Relaxed structures: P42/mnm Ti2N(111) on F-43m GaP(110)

2 cells of Ti2N(111) on 3 of GaP(110), with [1-10] along [1-1-2]; the film is strained by +1.9% and −4.6% in the plane and +0.8% along its normal. The learned potential PET-MAD placed the film on the substrate, for up to three pairs of terminations. DFT then relaxed up to 6 Å on each side of the interface, with the rest of the substrate held and the rest of the film rigid, and the same atoms of each slab alone.

The interface (30 Ga, 24 N, 30 P and 48 Ti atoms), relaxed in r2SCAN+rVV10:
132
Lattice="3.8427 5.4344 0 -7.6854 5.4344 0 0 0 46.08" pbc="T T F"
P -0.006 1.202 7.101
P -3.849 6.637 7.101
P -0.006 6.637 7.101
Ga -1.927 2.338 7.701
Ga -5.77 7.773 7.701
Ga -1.927 7.773 7.701
Ga 0 0.001 9.151
P -5.766 4.078 9.237
P -1.923 4.078 9.237
P 1.919 4.078 9.237
Ga -3.843 5.435 9.151
Ga -0.001 5.435 9.151
P -0.001 1.336 11.128
P -3.843 6.77 11.128
P -0.001 6.77 11.128
Ga -1.92 2.704 11.165
Ga -5.763 8.138 11.165
Ga -1.92 8.138 11.165
Ga 0 0 13.064
P -5.764 4.076 13.064
P -1.921 4.076 13.064
P 1.921 4.076 13.064
Ga -3.843 5.434 13.064
Ga 0 5.434 13.064
P 0 1.359 14.985
Ga -1.921 2.717 14.985
Ga 1.921 2.717 14.985
P -3.843 6.793 14.985
P 0 6.793 14.985
Ga -1.921 8.152 14.985
Ga 0 0 16.907
P -5.764 4.076 16.907
P -1.921 4.076 16.907
P 1.921 4.076 16.907
Ga -3.843 5.434 16.907
Ga 0 5.434 16.907
P 0 1.359 18.828
Ga -1.921 2.717 18.828
Ga 1.921 2.717 18.828
P -3.843 6.793 18.828
P 0 6.793 18.828
Ga -1.921 8.152 18.828
P 1.881 4.131 20.69
Ga -3.845 5.384 20.712
Ga -3.844 10.842 20.712
P -1.898 4.088 20.784
Ga -0.014 5.496 20.769
P -1.925 9.47 20.797
Ga 1.873 2.679 22.479
P -0.049 1.332 22.603
P -3.876 6.809 22.552
P 0.081 6.822 22.724
Ga -1.869 2.86 22.821
Ga -1.897 8.123 22.778
Ga -3.862 10.797 24.493
Ga -4.743 6.16 24.599
P 2.125 3.54 24.657
P -5.519 3.938 24.83
Ga 0.472 5.765 24.781
P -1.603 3.939 25
Ti 0.493 2.856 26.549
Ti -3.544 4.913 26.537
Ti -4.203 7.765 26.525
Ti -2.36 2.24 26.563
Ti 2.239 4.996 26.672
N -2.553 6.584 26.808
N -0.61 1.295 26.867
Ti -6.545 5.43 26.86
Ti -1.391 8.142 26.866
Ti -0.835 5.435 26.98
N -3.614 3.316 27.838
N 2.098 3.316 27.807
Ti -0.651 1.226 28.844
Ti -2.642 6.621 28.855
Ti -3.913 9.255 28.923
Ti -2.018 3.823 29.002
N -0.872 5.441 29.028
N -6.614 5.456 28.972
Ti -5.517 7.107 29.008
Ti 0.238 7.091 29.036
Ti -4.886 4.288 29.182
Ti 0.851 4.251 29.177
N -1.979 2.158 30.166
N -3.904 7.622 30.153
Ti -6.719 5.508 31.092
Ti -0.957 5.505 31.108
Ti -0.361 2.685 31.294
N -4.99 4.308 31.285
N 0.78 4.305 31.284
Ti -3.864 5.935 31.311
Ti 1.907 5.927 31.326
Ti -2.28 8.116 31.29
Ti -3.265 3.092 31.496
Ti -5.186 8.526 31.496
N -0.322 1.01 32.443
N -2.243 6.444 32.443
Ti -5.059 4.361 33.395
Ti 0.705 4.361 33.395
N -3.338 3.142 33.595
Ti -2.196 4.758 33.594
Ti -6.403 6.963 33.595
Ti -0.639 6.963 33.595
N -5.259 8.577 33.595
Ti -4.117 10.193 33.594
Ti -1.616 1.926 33.798
Ti -3.538 7.36 33.798
N -6.349 5.274 34.729
N -0.585 5.273 34.729
Ti -3.405 3.192 35.645
Ti -5.327 8.626 35.645
N -1.69 1.976 35.92
Ti -0.541 3.584 35.894
Ti -4.742 5.792 35.892
Ti 1.022 5.792 35.892
N -3.612 7.411 35.92
Ti -2.462 9.018 35.894
Ti 0.055 0.745 36.078
Ti -1.866 6.18 36.078
N -4.665 4.083 37.02
N 1.099 4.083 37.02
Ti -1.714 1.992 38.031
Ti -3.635 7.427 38.031
Ti 1.144 2.385 38.116
Ti -3.049 4.603 38.118
Ti 2.715 4.603 38.118
Ti -0.777 7.82 38.116
Ti -6.008 5.033 38.229
Ti -0.244 5.033 38.229
N 0.022 0.768 38.315
N -1.9 6.202 38.315
N -3.037 2.928 39.052
N -4.959 8.363 39.052

The strained slab of P42/mnm Ti2N(111) alone (24 N and 48 Ti atoms), relaxed in r2SCAN+rVV10:
72
Lattice="3.8427 5.4344 0 -7.6854 5.4344 0 0 0 25.6" pbc="T T F"
N -0.596 1.245 6.541
N -2.518 6.679 6.541
Ti -2.298 2.448 6.602
Ti -4.219 7.882 6.602
Ti 0.58 2.814 6.743
Ti -3.606 5.047 6.743
Ti 2.158 5.047 6.743
Ti -1.342 8.249 6.743
Ti -6.567 5.467 6.947
Ti -0.803 5.467 6.947
N -3.603 3.371 7.847
N 2.161 3.371 7.847
Ti -0.669 1.296 8.782
Ti -2.591 6.731 8.782
Ti -2.01 3.895 8.985
N -6.606 5.494 8.999
N -0.842 5.494 8.999
Ti -5.487 7.128 8.985
Ti 0.277 7.128 8.985
Ti -3.931 9.329 8.985
Ti -4.892 4.282 9.178
Ti 0.872 4.282 9.178
N -1.952 2.204 10.152
N -3.874 7.638 10.152
Ti -6.691 5.554 11.082
Ti -0.927 5.554 11.082
Ti -0.344 2.714 11.287
N -4.97 4.337 11.289
N 0.794 4.337 11.289
Ti -3.819 5.951 11.286
Ti 1.945 5.951 11.286
Ti -2.265 8.149 11.287
Ti -3.246 3.119 11.483
Ti -5.168 8.553 11.483
N -0.304 1.037 12.43
N -2.225 6.471 12.43
Ti -5.041 4.388 13.382
Ti 0.724 4.388 13.382
N -3.32 3.17 13.582
Ti -2.178 4.786 13.582
Ti -6.385 6.99 13.582
Ti -0.621 6.99 13.582
N -5.241 8.604 13.582
Ti -4.099 10.22 13.582
Ti -1.598 1.953 13.785
Ti -3.519 7.388 13.785
N -6.331 5.301 14.716
N -0.567 5.301 14.716
Ti -3.387 3.219 15.632
Ti -5.308 8.653 15.632
N -1.672 2.004 15.907
Ti -0.523 3.611 15.881
Ti -4.724 5.819 15.879
Ti 1.04 5.819 15.879
N -3.594 7.438 15.907
Ti -2.444 9.045 15.881
Ti 0.073 0.772 16.065
Ti -1.848 6.207 16.065
N -4.647 4.11 17.008
N 1.118 4.11 17.008
Ti -1.696 2.019 18.018
Ti -3.617 7.454 18.018
Ti 1.162 2.413 18.103
Ti -3.031 4.631 18.105
Ti 2.733 4.631 18.105
Ti -0.759 7.847 18.103
Ti -5.989 5.06 18.216
Ti -0.225 5.06 18.216
N 0.04 0.795 18.302
N -1.882 6.229 18.302
N -3.019 2.955 19.039
N -4.94 8.39 19.039

The interface (30 Ga, 24 N, 30 P and 48 Ti atoms), relaxed in r2SCAN+rVV10:
132
Lattice="3.8427 5.4344 0 -7.6854 5.4344 0 0 0 44.8" pbc="T T F"
P -0.006 1.202 6.631
P -3.849 6.637 6.631
P -0.006 6.637 6.631
Ga -1.927 2.338 7.231
Ga -5.77 7.773 7.231
Ga -1.927 7.773 7.231
Ga 0 0.001 8.681
Ga -3.843 5.435 8.681
Ga -0.001 5.435 8.681
P -5.766 4.078 8.767
P -1.923 4.078 8.767
P 1.919 4.078 8.767
P -0.001 1.336 10.658
Ga -1.92 2.704 10.695
P -3.843 6.77 10.658
P -0.001 6.77 10.658
Ga -5.763 8.138 10.695
Ga -1.92 8.138 10.695
Ga 0 0 12.594
P -5.764 4.076 12.594
P -1.921 4.076 12.594
P 1.921 4.076 12.594
Ga -3.843 5.434 12.594
Ga 0 5.434 12.594
P 0 1.359 14.515
Ga -1.921 2.717 14.515
Ga 1.921 2.717 14.515
P -3.843 6.793 14.515
P 0 6.793 14.515
Ga -1.921 8.152 14.515
Ga 0 0 16.437
P -5.764 4.076 16.437
P -1.921 4.076 16.437
P 1.921 4.076 16.437
Ga -3.843 5.434 16.437
Ga 0 5.434 16.437
P 0 1.359 18.358
Ga -1.921 2.717 18.358
Ga 1.921 2.717 18.358
P -3.843 6.793 18.358
P 0 6.793 18.358
Ga -1.921 8.152 18.358
Ga -0.015 5.38 20.215
P -1.941 4.05 20.295
P 1.931 4.083 20.273
Ga -7.676 5.444 20.272
Ga -3.864 5.432 20.299
P -1.938 9.502 20.301
P -0.03 6.794 22.052
P 0.03 1.379 22.192
Ga -1.952 2.662 22.22
Ga 1.907 2.788 22.235
P -3.899 6.817 22.226
Ga -1.937 8.1 22.206
Ga -0.211 5.466 23.903
Ga -7.449 5.348 23.996
P -2.039 4.019 24.092
P 1.87 4.265 24.109
Ga -3.863 5.565 24.198
P -1.775 9.238 24.236
N -6.779 6.136 25.639
N -0.753 6.215 25.591
Ti -3.699 3.845 26.237
Ti 2.062 3.825 26.49
Ti -0.97 4.291 26.549
Ti -5.108 6.496 26.597
N -3.965 8.093 26.608
Ti -2.833 9.707 26.6
N -2.025 2.624 26.694
Ti -2.242 6.895 26.674
Ti 0.669 6.502 26.8
Ti -0.325 1.466 26.862
N -5.011 4.768 27.624
N 0.68 4.75 27.728
Ti -4.004 8.12 28.713
Ti -2.066 2.717 28.755
Ti -3.423 5.273 28.808
N -2.287 6.897 28.838
Ti -1.136 8.512 28.789
N -0.358 1.456 28.921
Ti 0.775 3.086 28.893
Ti 2.315 5.286 28.896
Ti -6.313 5.67 29.086
Ti -0.602 5.661 29.102
N -3.42 3.612 30.024
N 2.371 3.603 30.044
Ti -0.448 1.517 30.992
Ti -2.378 6.957 30.966
Ti -1.793 4.119 31.184
N -6.413 5.733 31.184
N -0.649 5.733 31.184
Ti -5.271 7.349 31.183
Ti 0.493 7.349 31.183
Ti -3.714 9.554 31.184
Ti -4.691 4.517 31.387
Ti 1.073 4.517 31.387
N -1.748 2.435 32.334
N -3.67 7.869 32.334
Ti -6.485 5.786 33.287
Ti -0.721 5.786 33.287
Ti -0.144 2.954 33.486
N -4.764 4.567 33.487
N 1 4.567 33.487
Ti -3.622 6.184 33.486
Ti 2.142 6.184 33.486
Ti -2.065 8.388 33.486
Ti -3.032 3.345 33.691
Ti -4.954 8.779 33.691
N -0.091 1.264 34.623
N -2.013 6.699 34.623
Ti -4.828 4.613 35.579
Ti 0.936 4.613 35.579
N -3.121 3.405 35.786
Ti -1.957 5.008 35.77
Ti -6.164 7.207 35.769
Ti -0.4 7.207 35.769
N -5.042 8.839 35.786
Ti -3.878 10.443 35.77
Ti -1.375 2.174 35.966
Ti -3.297 7.608 35.966
N -6.113 5.52 36.909
N -0.349 5.52 36.909
Ti -3.154 3.426 37.843
Ti -5.075 8.86 37.843
Ti -0.334 3.823 38.005
Ti -4.506 6.072 38.003
Ti 1.258 6.072 38.003
Ti -2.255 9.258 38.005
Ti 0.259 1.02 38.159
N -1.447 2.222 38.213
Ti -1.662 6.454 38.159
N -3.368 7.656 38.213

The strained slab of P42/mnm Ti2N(111) alone (24 N and 48 Ti atoms), relaxed in r2SCAN+rVV10:
72
Lattice="3.8427 5.4344 0 -7.6854 5.4344 0 0 0 25.6" pbc="T T F"
N -6.717 5.924 6.568
N -0.953 5.924 6.568
N -2.082 2.645 7.274
Ti -3.755 3.826 7.33
Ti 2.009 3.826 7.33
N -4.004 8.08 7.274
Ti -0.357 1.427 7.55
Ti -0.915 4.231 7.475
Ti -5.107 6.45 7.475
Ti 0.657 6.45 7.475
Ti -2.279 6.861 7.55
Ti -2.837 9.665 7.475
N -5.084 4.768 8.569
N 0.68 4.768 8.569
Ti -2.121 2.673 9.513
Ti -4.043 8.107 9.513
N -0.372 1.436 9.676
Ti 0.756 3.06 9.696
Ti -3.448 5.266 9.695
Ti 2.316 5.266 9.695
N -2.293 6.87 9.676
Ti -1.166 8.495 9.696
Ti -6.339 5.656 9.972
Ti -0.575 5.656 9.972
N -3.407 3.583 10.874
N 2.357 3.583 10.874
Ti -0.463 1.501 11.809
Ti -2.385 6.935 11.809
Ti -1.797 4.097 12.013
N -6.417 5.71 12.014
N -0.653 5.71 12.014
Ti -5.275 7.327 12.013
Ti 0.489 7.327 12.013
Ti -3.718 9.531 12.013
Ti -4.696 4.494 12.217
Ti 1.068 4.494 12.217
N -1.753 2.412 13.164
N -3.674 7.847 13.164
Ti -6.49 5.763 14.116
Ti -0.726 5.763 14.116
Ti -0.149 2.931 14.316
N -4.769 4.545 14.316
N 0.995 4.545 14.316
Ti -3.627 6.161 14.315
Ti 2.137 6.161 14.315
Ti -2.07 8.365 14.316
Ti -3.037 3.322 14.52
Ti -4.958 8.757 14.52
N -0.096 1.242 15.452
N -2.017 6.676 15.452
Ti -4.833 4.59 16.408
Ti 0.931 4.59 16.408
N -3.125 3.382 16.616
Ti -1.961 4.986 16.6
Ti -6.169 7.184 16.599
Ti -0.404 7.184 16.599
N -5.047 8.817 16.616
Ti -3.883 10.42 16.6
Ti -1.38 2.151 16.796
Ti -3.301 7.586 16.796
N -6.117 5.498 17.739
N -0.353 5.498 17.739
Ti -3.158 3.403 18.672
Ti -5.08 8.838 18.672
Ti -0.339 3.801 18.835
Ti -4.51 6.049 18.833
Ti 1.254 6.049 18.833
Ti -2.26 9.235 18.835
Ti 0.255 0.997 18.988
N -1.451 2.199 19.043
Ti -1.667 6.432 18.988
N -3.373 7.633 19.043
